Relaxed structures from a DFT study of these cases:
- atomic N on the Si-terminated TaSi2(10-12) surface; 1.0 N atoms/nm²
- subsurface interstitial N under the Si-terminated TaSi2(10-12) surface; 1.0 N atoms/nm²
- inward diffusion of N at the Si-terminated TaSi2(10-12) surface; 1.0 N atoms/nm²
- outward diffusion of N at the Si-terminated TaSi2(10-12) surface; 1.0 N atoms/nm²
- the transition state for diffusion of N into the Si-terminated TaSi2(10-12) surface; 1.0 N atoms/nm²

They can include metastable forms, forms that only their symmetry keeps from distorting, and reference structures, such as a clean host or a free molecule. Many lattices were held, and may come from another functional. Learned potentials proposed many of the starting structures, and made any amorphous part.

A slab (1 N, 52 Si and 24 Ta atoms), relaxed in rev-vdW-DF2 with the first 24 atoms held:
77
Lattice="9.6002 0 0 0 10.607 0 0 0 23.9" pbc="T T F"
Si 1.147 6.573 5.538
Si 5.947 6.573 5.538
Si 3.547 10.157 5.5
Si 8.347 10.157 5.5
Si 2.4 2.47 5.988
Si 7.2 2.47 5.988
Si 3.654 5.536 6.361
Si 8.454 5.536 6.361
Ta 1.2 9.047 6.38
Ta 6 9.047 6.38
Ta 0 1.433 6.81
Ta 4.8 1.433 6.81
Ta 1.2 4.425 7.24
Ta 6 4.425 7.24
Si 3.654 7.937 7.259
Si 8.454 7.937 7.259
Si 2.4 0.395 7.632
Si 7.2 0.395 7.632
Si 3.547 3.315 8.12
Si 8.347 3.315 8.12
Si 1.147 6.899 8.082
Si 5.947 6.899 8.082
Si 0 9.819 8.569
Si 4.8 9.819 8.569
Si 6.047 2.25 8.921
Si 1.261 2.267 8.93
Ta 3.583 5.789 8.972
Ta 8.39 5.793 8.973
Ta 2.391 8.773 9.417
Ta 7.194 8.765 9.401
Ta 3.587 1.165 9.827
Ta 8.408 1.162 9.812
Si 1.236 4.68 9.836
Si 6.049 4.656 9.822
Si 4.794 7.749 10.222
Si 9.589 7.756 10.233
Si 1.124 0.054 10.738
Si 5.953 0.069 10.716
Si 3.541 3.649 10.686
Si 8.356 3.646 10.694
Si 7.17 6.587 11.14
Si 2.391 6.581 11.164
Ta 6.006 2.565 11.51
Si 8.444 9.64 11.55
Ta 1.201 2.53 11.559
Si 3.625 9.644 11.565
Ta 4.786 5.55 11.947
Ta 9.582 5.569 12.007
Si 3.656 1.442 12.424
Si 8.351 1.423 12.417
Ta 1.195 8.519 12.433
Ta 5.958 8.574 12.441
Si 2.369 4.506 12.789
Si 7.182 4.514 12.769
Si 3.553 7.415 13.322
Si 8.285 7.442 13.297
Si 1.142 0.329 13.39
Si 4.828 3.275 13.699
Si 9.583 3.242 13.812
N 5.88 9.977 13.908
Ta 3.768 9.877 14.123
Ta 8.172 9.908 14.116
Si 6.051 6.405 14.198
Si 1.261 6.426 14.252
Ta 2.414 2.301 14.501
Ta 7.213 2.283 14.538
Ta 3.638 5.25 14.878
Ta 8.421 5.25 14.881
Si 1.191 8.931 15.1
Si 0.046 1.295 15.38
Si 6.086 0.049 15.563
Si 6.036 4.348 15.708
Si 1.19 4.417 15.704
Si 4.482 7.629 15.669
Si 8.619 7.745 15.72
Si 4.719 2.002 15.77
Si 6.566 8.607 16.645

A slab (1 N, 52 Si and 24 Ta atoms), relaxed in rev-vdW-DF2 with the first 24 atoms held:
77
Lattice="9.6002 0 0 0 10.607 0 0 0 23.9" pbc="T T F"
Si 1.147 6.573 5.538
Si 5.947 6.573 5.538
Si 3.547 10.157 5.5
Si 8.347 10.157 5.5
Si 2.4 2.47 5.988
Si 7.2 2.47 5.988
Si 3.654 5.536 6.361
Si 8.454 5.536 6.361
Ta 1.2 9.047 6.38
Ta 6 9.047 6.38
Ta 0 1.433 6.81
Ta 4.8 1.433 6.81
Ta 1.2 4.425 7.24
Ta 6 4.425 7.24
Si 3.654 7.937 7.259
Si 8.454 7.937 7.259
Si 2.4 0.395 7.632
Si 7.2 0.395 7.632
Si 3.547 3.315 8.12
Si 8.347 3.315 8.12
Si 1.147 6.899 8.082
Si 5.947 6.899 8.082
Si 0 9.819 8.569
Si 4.8 9.819 8.569
Si 6.051 2.248 8.921
Si 1.26 2.267 8.924
Ta 3.582 5.793 8.982
Ta 8.396 5.798 8.979
Ta 2.395 8.769 9.421
Ta 7.197 8.763 9.403
Ta 3.587 1.161 9.832
Ta 8.405 1.156 9.821
Si 1.244 4.68 9.819
Si 6.047 4.652 9.819
Si 4.803 7.758 10.237
Si 9.599 7.771 10.257
Si 1.136 0.041 10.71
Si 5.94 0.061 10.728
Si 3.539 3.64 10.665
Si 8.344 3.637 10.672
Si 7.154 6.591 11.128
Si 2.359 6.608 11.159
Ta 6.004 2.564 11.52
Si 8.416 9.663 11.55
Ta 1.188 2.525 11.564
Si 3.637 9.638 11.578
Ta 4.77 5.556 11.932
Ta 9.58 5.54 11.955
Si 3.667 1.421 12.433
Si 8.327 1.429 12.439
Ta 1.168 8.532 12.544
Ta 5.973 8.58 12.47
Si 2.393 4.47 12.76
Si 7.208 4.515 12.767
Si 1.046 0.447 13.227
Si 8.355 7.442 13.207
Si 3.504 7.426 13.343
Si 4.831 3.266 13.694
Si 9.569 3.3 13.804
N 5.875 10.013 13.917
Si 5.912 6.212 14.134
Ta 3.804 9.875 14.148
Ta 8.165 9.899 14.137
Si 1.281 6.302 14.152
Ta 2.397 2.297 14.495
Ta 7.227 2.31 14.583
Ta 3.616 5.204 14.901
Ta 8.377 5.334 14.922
Si 1.318 9.842 15.332
Si 0.032 1.366 15.463
Si 7.076 7.761 15.502
Si 9.553 7.834 15.469
Si 6.104 0.001 15.592
Si 4.729 1.982 15.741
Si 1.165 4.388 15.73
Si 4.351 7.613 15.654
Si 6.005 4.309 15.788

A slab (1 N, 52 Si and 24 Ta atoms), relaxed in rev-vdW-DF2 with the first 24 atoms held:
77
Lattice="9.6002 0 0 0 10.607 0 0 0 23.9" pbc="T T F"
Si 1.147 6.573 5.538
Si 5.947 6.573 5.538
Si 3.547 10.157 5.5
Si 8.347 10.157 5.5
Si 2.4 2.47 5.988
Si 7.2 2.47 5.988
Si 3.654 5.536 6.361
Si 8.454 5.536 6.361
Ta 1.2 9.047 6.38
Ta 6 9.047 6.38
Ta 0 1.433 6.81
Ta 4.8 1.433 6.81
Ta 1.2 4.425 7.24
Ta 6 4.425 7.24
Si 3.654 7.937 7.259
Si 8.454 7.937 7.259
Si 2.4 0.395 7.632
Si 7.2 0.395 7.632
Si 3.547 3.315 8.12
Si 8.347 3.315 8.12
Si 1.147 6.899 8.082
Si 5.947 6.899 8.082
Si 0 9.819 8.569
Si 4.8 9.819 8.569
Si 1.245 2.269 8.931
Si 6.064 2.286 8.938
Ta 3.599 5.787 8.975
Ta 8.393 5.793 8.982
Ta 2.377 8.765 9.386
Ta 7.184 8.791 9.438
Ta 3.596 1.17 9.825
Si 1.261 4.677 9.826
Si 6.061 4.676 9.833
Ta 8.389 1.158 9.854
Si 4.8 7.775 10.214
Si 9.585 7.766 10.221
Si 1.131 0.063 10.721
Si 5.914 0.091 10.663
Si 3.576 3.662 10.684
Si 8.373 3.655 10.697
Si 2.402 6.568 11.149
Si 7.198 6.602 11.166
Ta 1.217 2.548 11.546
Si 3.541 9.584 11.504
Ta 6.06 2.514 11.6
Si 8.457 9.654 11.611
Ta 0.029 5.576 11.972
Ta 4.835 5.586 11.965
Si 3.72 1.427 12.381
Ta 1.192 8.515 12.398
Ta 5.968 8.588 12.431
Si 8.486 1.457 12.494
N 5.531 0.338 12.558
Si 2.431 4.515 12.781
Si 7.237 4.533 12.777
Si 1.246 0.366 13.34
Si 3.551 7.42 13.273
Si 8.35 7.421 13.293
Si 0.104 3.306 13.808
Si 4.909 3.309 13.802
Ta 3.713 9.888 14.049
Si 6.219 0.27 14.177
Si 6.054 6.388 14.243
Ta 8.543 9.855 14.224
Si 1.235 6.436 14.298
Ta 2.504 2.314 14.455
Ta 7.348 2.45 14.648
Ta 3.657 5.274 14.911
Ta 8.463 5.252 14.923
Si 1.321 8.879 15.033
Si 6.089 8.687 15.134
Si 0.202 1.323 15.375
Si 4.793 1.554 15.551
Si 1.259 4.365 15.713
Si 3.819 7.72 15.685
Si 8.736 7.654 15.727
Si 6.001 4.399 15.77

A slab (1 N, 52 Si and 24 Ta atoms), relaxed in rev-vdW-DF2 with the first 24 atoms held:
77
Lattice="9.6002 0 0 0 10.607 0 0 0 23.9" pbc="T T F"
Si 1.147 6.573 5.538
Si 5.947 6.573 5.538
Si 3.547 10.157 5.5
Si 8.347 10.157 5.5
Si 2.4 2.47 5.988
Si 7.2 2.47 5.988
Si 3.654 5.536 6.361
Si 8.454 5.536 6.361
Ta 1.2 9.047 6.38
Ta 6 9.047 6.38
Ta 0 1.433 6.81
Ta 4.8 1.433 6.81
Ta 1.2 4.425 7.24
Ta 6 4.425 7.24
Si 3.654 7.937 7.259
Si 8.454 7.937 7.259
Si 2.4 0.395 7.632
Si 7.2 0.395 7.632
Si 3.547 3.315 8.12
Si 8.347 3.315 8.12
Si 1.147 6.899 8.082
Si 5.947 6.899 8.082
Si 0 9.819 8.569
Si 4.8 9.819 8.569
Si 1.261 2.26 8.927
Si 6.053 2.264 8.918
Ta 3.593 5.79 8.98
Ta 8.395 5.795 8.977
Ta 2.387 8.764 9.4
Ta 7.194 8.765 9.418
Ta 3.604 1.169 9.841
Ta 8.395 1.158 9.827
Si 1.246 4.673 9.823
Si 6.055 4.66 9.824
Si 4.809 7.751 10.243
Si 9.585 7.767 10.231
Si 1.12 0.052 10.722
Si 5.941 0.062 10.688
Si 8.368 3.641 10.69
Si 3.542 3.653 10.684
Si 2.378 6.579 11.152
Si 7.176 6.607 11.156
Ta 6.017 2.563 11.521
Si 3.584 9.605 11.507
Ta 1.199 2.533 11.555
Si 8.414 9.657 11.598
Ta 4.794 5.56 11.944
Ta 9.597 5.566 11.971
Si 3.674 1.444 12.426
Si 8.356 1.413 12.443
Ta 1.173 8.516 12.44
Ta 5.933 8.62 12.501
Si 7.205 4.527 12.748
Si 2.379 4.503 12.781
Si 1.132 0.383 13.315
Si 3.525 7.405 13.29
Si 8.34 7.422 13.3
N 5.373 10.394 13.441
Si 4.838 3.279 13.714
Si 0.014 3.267 13.801
Ta 3.527 9.863 14.072
Si 5.976 6.313 14.174
Ta 8.417 9.883 14.197
Si 1.219 6.42 14.268
Ta 2.421 2.313 14.487
Ta 7.26 2.368 14.557
Ta 3.625 5.245 14.897
Ta 8.39 5.239 14.907
Si 6.043 0.172 15.016
Si 1.137 8.936 15.135
Si 0.131 1.296 15.381
Si 6.442 8.424 15.417
Si 1.175 4.384 15.706
Si 4.093 7.656 15.687
Si 4.749 2.028 15.807
Si 5.987 4.33 15.771
Si 8.782 7.617 15.78
